Relaxed structures from a DFT study of these cases:
- an O vacancy with added 2 H near the interface of amorphous SiO2 on amorphous InGaZnO4 (model 2)
- an O vacancy near the interface of amorphous SiO2 on amorphous InGaZnO4 (model 2)

They can include metastable forms and reference structures, such as a clean host or a free molecule. Learned potentials proposed many of the starting structures, and made any amorphous part.

A periodic cell (Ga20H2In20O149Si35Zn20), relaxed in HSE06:
246
Lattice="11 0 0 0 11 0 0 0 26.7144" pbc="T T T"
O 6.941 1.421 0.127
In 8.316 5.707 0.056
In 0.005 9.047 0.118
Zn 9.003 1.161 0.211
O 3.543 9.088 0.152
O 7.214 3.908 0.538
Zn 10.686 3.541 0.631
O 6.679 6.874 0.743
O 6.807 9.453 0.934
Zn 5.879 0.124 0.959
O 9.738 10.568 0.986
Ga 2.545 10.556 1.121
Zn 2.694 7.598 1.254
O 9.786 7.881 1.392
Zn 2.319 2.591 1.737
O 3.968 6.263 1.716
O 4.229 0.051 1.812
O 9.487 2.407 1.754
O 1.471 9.201 1.825
O 0.968 4.095 2.04
O 9.038 5.341 2.056
O 1.625 0.876 2.168
Zn 10.715 6.535 2.349
In 8.502 9.246 2.285
Zn 10.545 0.762 2.434
In 7.886 3.431 2.596
In 5.726 6.657 2.608
O 1.497 6.848 2.946
O 3.496 3.355 2.986
In 2.844 5.276 3.201
O 6.591 2.018 3.383
O 7.459 7.64 3.454
Ga 4.556 10.27 3.478
O 8.917 10.829 3.538
O 6.749 5.07 3.639
Ga 1.632 8.599 3.643
O 3.533 8.763 3.725
In 0.074 3.627 3.84
Ga 8.486 5.987 3.803
O 6.351 10.194 3.772
Zn 4.791 2.4 4.015
O 0.14 1.651 4.228
Zn 1.903 0.836 4.274
Ga 7.344 0.673 4.43
O 9.141 4.059 4.372
O 4.435 6.263 4.422
O 10.068 6.697 4.409
O 3.855 0.623 4.512
O 0.913 10.016 4.618
Zn 10.078 0.101 5.14
O 1.536 4.662 5.082
Zn 6.879 8.682 5.114
Ga 5.729 5.138 5.321
Ga 3.71 7.718 5.458
O 1.783 7.787 5.541
O 8.617 1.341 5.641
O 4.558 3.659 5.587
O 5.029 9.002 5.973
Ga 2.762 3.632 6.123
In 0.242 6.352 6.102
O 6.633 6.711 6.122
O 8.309 9.558 6.096
O 6.171 0.949 6.234
O 2.329 1.828 6.241
In 9.012 3.239 6.381
O 7.042 4.21 6.388
In 4.319 0.044 6.512
Ga 1.088 9.489 6.46
O 10.987 10.976 6.915
O 3.948 6.683 7.03
O 9.544 5.304 7.079
Zn 7.862 0.375 7.279
Zn 6.154 2.676 7.253
Ga 7.732 5.777 7.299
O 2.693 9.879 7.256
Ga 0.879 1.497 7.383
O 10.86 3.014 7.366
O 10.865 8.327 7.433
Zn 5.557 7.721 7.489
Ga 9.043 8.823 7.568
O 2.793 4.119 7.88
O 8.042 2.264 8.111
O 1.047 6.099 8.15
O 8.202 7.379 8.326
Ga 2.943 5.952 8.351
O 4.421 0.581 8.576
Zn 10.954 4.514 8.592
O 8.367 10.102 8.776
Zn 3.326 2.511 8.86
O 1.658 1.445 9.048
O 5.38 3.046 8.975
O 7.161 5.244 9.038
O 5.418 8.711 9.056
Ga 0.646 7.808 9.212
In 3.545 9.677 9.156
O 2.551 7.734 9.545
Ga 8.605 2.672 9.786
O 4.132 5.741 9.794
Ga 8.688 6.16 9.787
Ga 5.62 4.637 9.869
O 0.488 9.547 10.044
Zn 9.829 10.557 10.01
O 9.965 1.493 10.15
O 9.484 4.37 10.085
O 10.302 7.054 10.199
In 7.035 8.934 10.28
In 5.262 1.301 10.392
Ga 0.699 1.973 10.495
O 3.702 2.608 10.839
O 1.078 3.777 10.814
O 7.341 2.093 11.046
O 3.491 10.543 11.037
Ga 3.687 7.056 11.132
O 7.862 7.109 11.15
O 6.086 10.592 11.296
O 8.723 9.709 11.5
Ga 2.761 3.89 11.652
O 5.851 4.729 11.696
In 1.577 10.076 11.728
Zn 10.609 4.656 11.828
O 5.292 7.829 11.868
O 0.924 1.058 12.057
O 2.986 5.659 12.237
In 9.659 7.917 12.204
O 2.717 8.248 12.281
In 7.627 0.37 12.402
Zn 6.822 3.33 12.576
In 6.681 6.368 12.728
In 4.412 9.623 12.728
O 10.792 6.28 12.778
Zn 1.456 7.042 13.186
O 0.318 9.008 13.297
O 6.14 1.774 13.421
O 10.314 3.325 13.401
O 2.621 3.398 13.424
O 8.027 4.625 13.376
In 0.976 2.069 13.829
O 8.18 7.531 13.786
O 2.419 10.495 13.767
O 8.881 0.545 13.905
O 5.563 10.441 14.209
In 3.472 5.066 14.255
Si 9.195 4.055 14.372
O 5.303 6.17 14.399
Si 1.141 9.832 14.466
Si 5.606 0.969 14.733
O 0.14 0.012 14.986
O 2.203 6.497 15.082
O 4.162 1.513 15.249
H 9.855 5.09 15.155
Si 9.509 10.86 15.183
Si 8.243 7.959 15.337
O 8.483 3.031 15.417
O 9.061 9.337 15.439
O 1.63 2.427 15.682
Si 5.356 7.157 15.715
O 4.097 8.172 15.662
O 1.508 8.915 15.735
O 6.69 8.021 15.833
O 6.63 1.22 15.976
Si 3.146 2.39 16.12
O 3.86 3.961 16.148
Si 2.568 7.754 16.058
O 8.966 6.922 16.34
Si 8.044 1.862 16.439
O 9.161 0.701 16.506
O 5.163 6.129 16.949
Si 4.657 4.676 17.426
O 2.542 7.52 17.642
O 3.125 1.977 17.667
O 5.877 3.77 17.888
Si 8.814 6.51 17.901
O 8.012 2.42 17.953
O 8.132 5.056 18.013
O 0.739 0.845 18.484
Si 7.362 3.756 18.547
O 10.292 6.432 18.546
O 3.649 4.846 18.648
H 7.981 7.497 18.603
Si 2.027 1.818 18.829
Si 2.645 7.947 19.198
O 1.445 3.238 19.334
O 3.023 9.496 19.429
O 9.91 9.806 19.419
Si 10.88 0.11 19.657
O 1.253 7.554 19.882
O 2.934 1.11 19.974
Si 10.929 6.665 20.009
O 3.765 7.085 19.96
Si 3.879 5.492 20.123
O 7.342 3.711 20.159
O 9.948 1.204 20.427
Si 2.608 10.63 20.52
Si 1.36 4.048 20.733
O 0.23 5.21 20.662
O 5.354 5.268 20.656
O 1.016 10.558 20.681
Si 9.401 9.098 20.829
O 9.918 7.575 20.887
O 2.764 4.8 21.054
O 7.802 9.13 21.12
Si 6.511 4.413 21.361
Si 9.417 0.726 21.89
O 1.107 2.921 21.86
O 3.272 10.454 21.949
O 7.802 0.627 22.023
O 9.899 10.146 22.005
O 7.41 5.423 22.21
O 5.8 3.292 22.268
O 5.721 9.922 22.41
Si 7.305 10.091 22.354
O 10.047 1.708 22.992
Si 4.424 10.628 23.038
Si 0.511 2.361 23.239
O 4.826 1.142 23.388
O 9.648 5.045 23.43
O 8.724 7.423 23.412
Si 8.249 5.872 23.516
Si 5.261 2.663 23.628
O 7.898 9.794 23.84
O 1.384 1.266 24.063
O 3.916 3.397 24.203
O 0.533 3.57 24.288
O 0.943 6.082 24.316
O 3.895 9.936 24.383
Si 10.792 4.965 24.538
Si 8.873 8.647 24.457
O 6.422 2.824 24.754
O 3.239 7.378 24.821
O 7.508 5.582 24.888
O 10.329 9.088 24.898
Si 2.071 6.423 25.419
Si 4.017 8.688 25.386
O 5.6 8.352 25.47
Si 1.2 1.306 25.686
Si 3.444 3.56 25.735
O 2.761 5.004 25.935
O 8.17 8.125 25.851
O 10.212 4.962 26.069
O 10.776 1.867 26.197
O 2.36 2.412 26.283
O 1.54 10.852 26.285
Si 6.333 2.883 26.373
O 1.331 7.187 26.626
Si 6.737 8.23 26.578
O 4.739 3.187 26.675

A periodic cell (Ga20H2In20O149Si35Zn20), relaxed in HSE06:
246
Lattice="11 0 0 0 11 0 0 0 26.7144" pbc="T T T"
O 6.94 1.442 0.14
In 8.312 5.724 0.058
In -0.001 9.058 0.108
Zn 8.999 1.179 0.213
O 3.538 9.09 0.152
Zn 10.69 3.556 0.627
O 7.202 3.93 0.556
O 6.667 6.883 0.745
Zn 5.878 0.133 0.947
O 6.807 9.464 0.929
O 9.735 10.582 0.979
Ga 2.544 10.56 1.114
Zn 2.693 7.602 1.256
O 9.786 7.898 1.391
Zn 2.323 2.597 1.74
O 3.971 6.268 1.721
O 4.232 0.056 1.805
O 9.495 2.425 1.756
O 1.472 9.209 1.826
O 0.978 4.106 2.034
O 9.046 5.358 2.057
O 1.631 0.88 2.164
Zn 10.721 6.557 2.346
In 8.502 9.264 2.281
Zn 10.553 0.773 2.427
In 7.897 3.449 2.601
In 5.73 6.666 2.614
O 1.504 6.858 2.946
O 3.483 3.351 3.013
In 2.848 5.283 3.2
O 6.607 2.034 3.387
O 7.467 7.652 3.449
Ga 4.574 10.273 3.467
O 8.932 10.844 3.533
O 6.764 5.085 3.644
Ga 1.65 8.609 3.641
O 3.554 8.765 3.72
In 0.086 3.636 3.834
Ga 8.5 6.007 3.804
O 6.371 10.206 3.763
Zn 4.806 2.404 4.014
O 0.152 1.661 4.219
Zn 1.924 0.851 4.264
Ga 7.364 0.687 4.43
O 9.159 4.082 4.377
O 4.448 6.265 4.43
O 10.078 6.72 4.417
O 3.883 0.621 4.511
O 0.939 10.027 4.618
Zn 10.098 0.109 5.13
O 1.548 4.682 5.076
Zn 6.902 8.694 5.106
Ga 5.753 5.148 5.325
Ga 3.728 7.723 5.459
O 1.806 7.794 5.54
O 8.645 1.364 5.634
O 4.588 3.664 5.587
O 5.054 9.004 5.966
Ga 2.784 3.641 6.093
In 0.26 6.366 6.106
O 6.658 6.729 6.127
O 8.342 9.563 6.077
O 6.202 0.952 6.23
O 2.337 1.844 6.186
In 9.036 3.268 6.382
O 7.062 4.231 6.398
In 4.357 0.034 6.506
Ga 1.116 9.503 6.457
O 0.009 10.989 6.908
O 3.974 6.7 7.044
O 9.564 5.343 7.104
Zn 7.908 0.4 7.27
Ga 0.899 1.524 7.338
Zn 6.18 2.682 7.25
Ga 7.748 5.8 7.312
O 2.725 9.876 7.255
O 10.892 3.052 7.353
O 10.9 8.334 7.43
Zn 5.579 7.741 7.49
Ga 9.084 8.83 7.545
O 2.821 4.112 7.854
O 8.062 2.291 8.093
O 1.098 6.123 8.164
Ga 2.983 5.928 8.348
O 8.207 7.425 8.354
O 4.459 0.574 8.573
Zn 0.022 4.522 8.623
O 8.438 10.129 8.748
Zn 3.383 2.513 8.835
O 1.71 1.46 8.982
O 5.422 3.03 8.986
O 7.177 5.271 9.048
O 5.454 8.726 9.061
Ga 0.697 7.817 9.22
In 3.569 9.688 9.161
O 2.61 7.749 9.6
Ga 8.632 2.688 9.767
O 4.121 5.691 9.818
Ga 8.73 6.161 9.793
Ga 5.643 4.628 9.87
O 0.605 9.564 10.025
Zn 9.944 10.566 9.956
O 10.004 1.51 10.052
O 9.507 4.38 10.084
O 10.329 7.087 10.186
In 7.152 8.924 10.189
In 5.252 1.262 10.431
Ga 0.731 2.011 10.401
O 1.114 3.823 10.715
O 3.712 2.616 10.822
O 7.391 2.067 11.035
Ga 3.695 7.068 11.141
O 3.576 10.586 11.053
O 7.905 7.108 11.162
O 6.178 10.54 11.279
O 8.831 9.715 11.44
Ga 2.788 3.945 11.594
O 5.872 4.705 11.698
Zn 10.662 4.622 11.84
O 5.328 7.753 11.848
In 1.646 10.108 11.76
O 0.908 1.058 11.92
O 2.968 5.707 12.238
In 9.691 7.907 12.216
In 7.752 0.37 12.322
O 2.796 8.341 12.363
Zn 6.794 3.277 12.575
In 4.602 9.583 12.636
In 6.725 6.323 12.732
O 10.855 6.274 12.747
Zn 1.484 7.1 13.218
O 6.1 1.688 13.338
O 10.344 3.146 13.26
O 0.329 9.002 13.314
O 2.641 3.418 13.357
O 8.059 4.508 13.362
In 1.136 1.933 13.749
O 8.212 7.483 13.799
O 2.15 10.808 13.816
O 8.588 0.174 14.078
Si 9.27 3.879 14.272
In 3.462 5.065 14.252
O 5.425 10.417 14.279
O 5.327 6.118 14.408
Si 1.03 9.895 14.514
Si 5.545 0.967 14.696
H 10.005 4.918 14.964
O 2.225 6.527 15.085
O 10.951 10.932 15.123
O 4.107 1.563 15.187
Si 9.36 10.652 15.348
O 8.613 2.863 15.365
Si 8.305 7.753 15.394
O 1.591 2.472 15.625
Si 5.387 7.094 15.737
O 4.166 8.151 15.674
O 1.606 8.973 15.694
O 9.149 9.087 15.666
O 6.533 1.321 15.943
O 6.764 7.874 15.896
Si 2.622 7.789 16.049
Si 3.096 2.405 16.098
O 3.813 3.966 16.159
O 9.008 6.58 16.231
Si 7.995 1.809 16.431
O 8.94 0.519 16.631
O 5.122 6.097 16.973
H 10.304 4.576 17.098
Si 4.614 4.653 17.447
Si 9.429 5.676 17.5
O 3.063 1.965 17.637
O 2.541 7.563 17.634
O 8.002 2.459 17.91
O 5.838 3.751 17.903
O 8.075 5.099 18.177
O 0.69 0.864 18.488
Si 7.314 3.739 18.577
O 10.213 6.603 18.555
O 3.611 4.828 18.672
Si 1.984 1.83 18.82
Si 2.634 7.966 19.198
O 1.41 3.254 19.325
O 3.012 9.513 19.448
O 9.878 9.827 19.439
Si 10.844 0.13 19.671
O 1.24 7.572 19.877
O 2.903 1.133 19.961
Si 10.891 6.717 20.005
O 3.751 7.09 19.952
Si 3.845 5.498 20.136
O 7.266 3.632 20.185
O 9.917 1.227 20.446
Si 2.585 10.655 20.523
O 0.172 5.229 20.601
Si 1.31 4.075 20.718
O 5.313 5.256 20.683
O 0.992 10.582 20.685
Si 9.38 9.121 20.849
O 9.921 7.612 20.936
O 2.704 4.835 21.06
O 7.78 9.147 21.136
Si 6.469 4.388 21.376
Si 9.388 0.748 21.91
O 1.052 2.956 21.853
O 7.773 0.643 22.049
O 9.875 10.173 22.025
O 3.252 10.507 21.953
O 7.391 5.386 22.216
O 5.751 3.277 22.288
O 5.696 9.936 22.42
Si 7.281 10.103 22.37
O 10.02 1.73 23.012
Si 4.399 10.637 23.052
Si 0.487 2.382 23.241
O 9.643 5.06 23.429
O 8.679 7.422 23.407
O 4.809 1.135 23.456
Si 8.228 5.864 23.514
Si 5.237 2.663 23.66
O 7.875 9.796 23.855
O 1.368 1.284 24.058
O 3.895 3.407 24.224
O 0.525 3.585 24.297
O 0.937 6.094 24.32
O 3.855 9.914 24.374
Si 10.783 4.981 24.54
Si 8.853 8.641 24.453
O 6.405 2.844 24.773
O 3.245 7.359 24.837
O 7.499 5.571 24.893
O 10.314 9.073 24.889
Si 2.062 6.423 25.43
Si 4.009 8.682 25.387
O 5.596 8.368 25.468
Si 1.19 1.312 25.682
Si 3.428 3.566 25.756
O 8.164 8.115 25.855
O 2.735 5.004 25.962
O 10.205 4.978 26.072
O 10.769 1.877 26.197
O 2.352 2.409 26.293
O 1.529 10.856 26.279
Si 6.323 2.903 26.391
O 1.323 7.198 26.631
Si 6.73 8.238 26.579
O 4.726 3.199 26.697

A periodic cell (Ga20H2In20O149Si35Zn20, charge +3, net moment 1 μB), relaxed in HSE06:
246
Lattice="11 0 0 0 11 0 0 0 26.7144" pbc="T T T"
In 10.976 9.027 0.015
O 6.947 1.468 0.146
In 8.356 5.789 0.086
O 3.474 9.062 0.064
Zn 8.995 1.157 0.199
Zn 10.699 3.525 0.604
O 7.196 3.966 0.565
O 6.65 6.909 0.721
Zn 5.838 0.142 0.855
O 6.753 9.467 0.898
O 9.721 10.533 0.948
Ga 2.525 10.503 1.071
Zn 2.674 7.561 1.184
O 9.738 7.802 1.256
Zn 2.344 2.549 1.717
O 3.94 6.253 1.738
O 4.215 0.005 1.765
O 9.523 2.396 1.791
O 1.468 9.146 1.809
O 0.996 4.062 2.026
O 1.616 0.834 2.139
O 9.052 5.337 2.077
In 8.485 9.201 2.182
Zn 10.714 6.562 2.317
Zn 10.563 0.707 2.385
In 7.891 3.448 2.558
In 5.717 6.649 2.586
O 1.471 6.813 2.995
O 3.454 3.296 3.058
In 2.82 5.235 3.184
O 6.618 2.019 3.366
O 7.449 7.644 3.425
Ga 4.563 10.25 3.431
O 8.963 10.753 3.497
Ga 1.681 8.575 3.616
O 6.752 5.077 3.657
O 3.571 8.731 3.742
In 0.047 3.549 3.777
Ga 8.485 6 3.794
O 6.347 10.188 3.806
Zn 4.823 2.371 4.015
Zn 1.917 0.777 4.193
Ga 7.432 0.636 4.278
O 0.163 1.595 4.258
O 9.148 4.049 4.376
O 10.043 6.749 4.405
O 3.855 0.598 4.478
O 4.425 6.219 4.471
O 0.957 9.963 4.633
Zn 10.094 0.064 5.126
O 1.523 4.599 5.1
Zn 6.886 8.675 5.096
Ga 5.748 5.128 5.327
Ga 3.742 7.667 5.496
O 8.573 1.288 5.607
O 4.601 3.615 5.63
O 1.84 7.746 5.598
In 0.291 6.314 5.998
O 5.016 8.975 6.023
Ga 2.781 3.551 6.083
O 6.669 6.743 6.139
O 8.295 9.553 6.12
O 2.383 1.745 6.312
In 8.958 3.197 6.33
O 6.092 0.979 6.36
O 7.048 4.239 6.448
In 4.272 0.041 6.485
Ga 1.136 9.454 6.463
O 10.979 10.916 6.928
O 9.579 5.322 7.033
Zn 7.783 0.357 7.223
O 4.008 6.637 7.166
Zn 6.087 2.713 7.261
O 10.805 2.959 7.308
Ga 7.785 5.823 7.285
O 2.699 9.876 7.334
Ga 0.852 1.464 7.355
Zn 5.598 7.745 7.509
O 10.924 8.293 7.461
Ga 9.133 8.86 7.541
O 2.809 3.986 7.875
O 8.027 2.264 8.149
O 1.11 6.068 8.192
Ga 2.962 5.77 8.349
Zn 10.884 4.526 8.407
O 8.336 7.413 8.374
O 4.41 0.585 8.635
Zn 3.299 2.328 8.82
O 8.447 10.146 8.769
O 7.133 5.376 9.047
O 1.546 1.477 9.07
O 5.362 3.068 9.064
O 5.499 8.725 9.103
Ga 0.701 7.757 9.189
In 3.623 9.668 9.185
O 2.615 7.756 9.681
Ga 8.634 2.726 9.788
Ga 8.725 6.195 9.804
Ga 5.687 4.672 9.879
Zn 9.937 10.662 9.924
O 9.53 4.421 10.01
O 3.911 5.413 10.032
O 0.466 9.476 10.042
In 7.194 9.032 10.191
In 5.4 1.31 10.338
O 9.962 1.57 10.335
O 10.468 6.902 10.307
Ga 0.712 2.114 10.551
O 3.636 2.371 10.973
O 1.257 3.864 10.965
O 7.361 2.191 11.114
O 3.528 10.549 11.113
Ga 3.54 7.136 11.235
O 7.954 7.208 11.171
O 6.211 10.62 11.343
Ga 3.104 4.162 11.4
Zn 0.008 5.254 11.44
O 8.847 9.813 11.501
O 5.97 4.808 11.703
In 1.56 10.047 11.682
O 5.225 7.75 11.849
O 1.096 1.097 12.015
O 2.772 5.811 12.335
In 9.692 8.052 12.275
In 7.826 0.475 12.374
O 2.721 8.382 12.469
Zn 6.68 3.359 12.69
In 6.717 6.477 12.727
In 4.561 9.58 12.668
O 10.779 6.423 12.938
In 2.798 1.7 12.973
O 3.736 3.554 13.147
O 0.356 9.263 13.347
Zn 1.438 7.201 13.417
O 6.319 1.713 13.572
O 7.938 4.683 13.669
O 8.126 7.707 13.791
O 2.484 10.779 13.836
O 9.062 0.751 13.945
H 9.971 2.333 14.058
In 3.623 5.258 14.219
O 10.198 3.263 14.306
O 5.49 10.398 14.272
O 5.416 6.34 14.458
Si 1.198 10.064 14.53
Si 5.64 0.895 14.805
Si 8.843 4.021 14.799
O 1.933 2.782 14.859
O 4.164 1.591 15.132
H 0.99 2.832 15.079
O 2.293 6.55 15.166
O 0.197 0.088 15.263
Si 8.245 8.099 15.346
Si 9.582 10.995 15.265
O 9.05 9.474 15.439
O 7.958 3.096 15.747
O 1.657 9.01 15.656
Si 5.432 7.244 15.834
O 4.181 8.251 15.8
Si 3.157 2.555 15.94
O 6.773 8.095 16.007
Si 2.642 7.841 16.124
O 6.481 1.02 16.186
O 3.896 4.029 16.159
O 9.044 6.961 16.214
O 9.094 0.811 16.564
Si 7.823 1.765 16.693
O 5.21 6.157 17.011
O 2.555 2.026 17.278
Si 9.27 5.811 17.275
Si 4.636 4.737 17.49
O 2.503 7.576 17.686
O 8.1 4.987 17.942
O 5.815 3.788 17.976
O 7.844 2.309 18.202
O 10.43 6.16 18.284
O 0.479 0.814 18.37
O 3.554 4.863 18.64
Si 1.752 1.792 18.66
Si 7.281 3.742 18.658
O 1.243 3.207 19.235
Si 2.528 7.931 19.27
O 9.794 9.744 19.308
O 2.961 9.451 19.531
Si 10.722 0.061 19.604
O 2.834 1.086 19.621
O 1.066 7.536 19.811
Si 10.807 6.554 19.859
O 3.571 7.017 20.069
O 7.339 3.883 20.235
Si 3.725 5.427 20.174
O 9.794 1.136 20.385
Si 2.529 10.719 20.445
O 9.629 7.426 20.529
O 0.077 5.14 20.587
O 0.933 10.624 20.595
Si 1.186 3.95 20.684
O 5.194 5.191 20.708
Si 9.223 8.994 20.675
O 2.597 4.669 21.021
O 7.635 9.054 20.998
Si 6.406 4.448 21.449
Si 9.304 0.598 21.843
O 0.93 2.797 21.771
O 7.689 0.539 21.927
O 9.781 9.999 21.865
O 3.206 10.822 21.874
Si 7.151 10.018 22.244
O 5.786 3.22 22.275
O 7.224 5.497 22.312
O 5.561 9.888 22.278
O 9.967 1.522 22.975
Si 4.344 10.66 22.992
Si 0.399 2.251 23.196
O 9.542 5.012 23.411
O 8.736 7.421 23.365
O 4.912 1.068 23.533
Si 8.186 5.902 23.548
Si 5.275 2.624 23.669
O 7.761 9.738 23.722
O 1.332 1.221 24.039
O 3.905 3.345 24.198
O 0.408 3.495 24.2
O 3.743 9.839 24.23
O 0.886 6.004 24.277
Si 8.804 8.678 24.383
Si 10.713 4.904 24.493
O 6.433 2.891 24.776
O 3.195 7.3 24.78
O 10.246 9.175 24.82
O 7.496 5.664 24.952
Si 3.942 8.649 25.295
Si 2.016 6.359 25.375
O 5.537 8.377 25.414
Si 1.167 1.272 25.662
Si 3.422 3.521 25.724
O 8.111 8.194 25.794
O 2.702 4.949 25.92
O 10.181 4.915 26.045
O 10.757 1.849 26.196
O 2.348 2.355 26.266
O 1.481 10.81 26.264
Si 6.329 2.933 26.392
Si 6.676 8.25 26.521
O 1.286 7.152 26.581
O 4.718 3.185 26.686
